Relaxed point defects in BaZnC2O6 (R3)

Each is one defect in a periodic cell, named by the atoms that it adds and removes. Nearby atoms may have rearranged, and its site needn't be the most stable one. Unless it was free, the lattice is the bulk crystal's, which may come from another functional.

One O vacancy (Ba8C16O47Zn8), relaxed in r2SCAN:
79
Lattice="5.0066 8.6717 0 5.0066 -8.6717 0 0 5.7812 -11.3646" pbc="T T T"
Ba 5.081 -2.78 -11.286
Ba 2.569 1.323 -11.253
Ba 7.359 1.482 -11.274
Ba 4.994 5.804 -11.293
O 3.744 3.533 -9.974
O 7.64 5.846 -9.922
O 3.629 8.052 -9.885
O 4.948 1.663 -9.849
C 4.889 2.925 -9.842
O 5.969 3.643 -9.84
O 2.63 6.061 -9.833
C 2.561 7.339 -9.765
O 6.383 7.677 -9.756
O 3.594 -0.83 -9.703
O 6.425 -0.742 -9.724
C 7.537 7.118 -9.746
O 8.758 3.118 -9.58
O 0.833 3.88 -9.574
O 5.455 10.359 -9.576
C 5.016 11.564 -9.551
Zn 7.463 4.316 -8.54
Zn 2.517 4.367 -8.536
Zn 5.01 8.666 -8.472
Zn 5.013 -0.585 -8.2
C 5.102 -2.565 -7.46
O 4.141 4.779 -7.38
O 6.251 5.486 -7.378
C 4.991 5.744 -7.402
O 4.586 6.961 -7.356
O 4.052 -3.287 -7.329
O 1.245 5.552 -7.274
O 3.648 0.7 -7.157
C 2.503 1.292 -7.209
C 7.46 1.469 -7.204
O 2.44 2.579 -7.23
O 3.627 9.619 -7.181
O 6.41 0.729 -7.139
O 7.336 2.759 -7.145
O 6.43 9.266 -7.095
Ba 5.014 -5.683 -5.768
Ba 4.961 2.77 -5.688
Ba 7.552 -1.377 -5.559
Ba 7.519 7.149 -5.614
O 5.093 -1.303 -4.332
O 6.347 -3.875 -4.19
O 3.502 -3.604 -4.169
C 4.941 -0.033 -4.133
O 3.756 0.462 -4.137
O 5.968 0.731 -4.085
O 7.762 2.98 -4.11
C 7.519 4.244 -4.085
C 2.559 4.392 -4.051
O 6.311 4.68 -4.118
O 3.517 5.251 -4.081
O 0.871 1.001 -4.009
O 2.815 3.137 -4.018
O 5.404 7.484 -4.01
O 8.774 0.309 -3.91
C 5.023 8.715 -3.94
Zn 5.043 -2.89 -2.906
Zn 7.472 1.447 -2.771
Zn 2.484 1.451 -2.805
Zn 5.054 5.777 -2.763
O 6.715 -2.369 -1.754
O 3.839 -1.696 -1.766
C 2.572 -1.48 -1.707
C 7.576 -1.421 -1.652
C 4.988 -5.766 -1.556
O 4.813 -4.494 -1.59
O 2.144 -0.269 -1.636
O 7.182 -0.199 -1.561
O 4.05 1.979 -1.595
O 6.19 2.582 -1.6
C 4.943 2.904 -1.619
O 4.599 4.142 -1.55
O 6.751 6.207 -1.629
O 8.977 2.123 -1.456
O 1.17 2.417 -1.466
O 3.823 6.967 -1.542
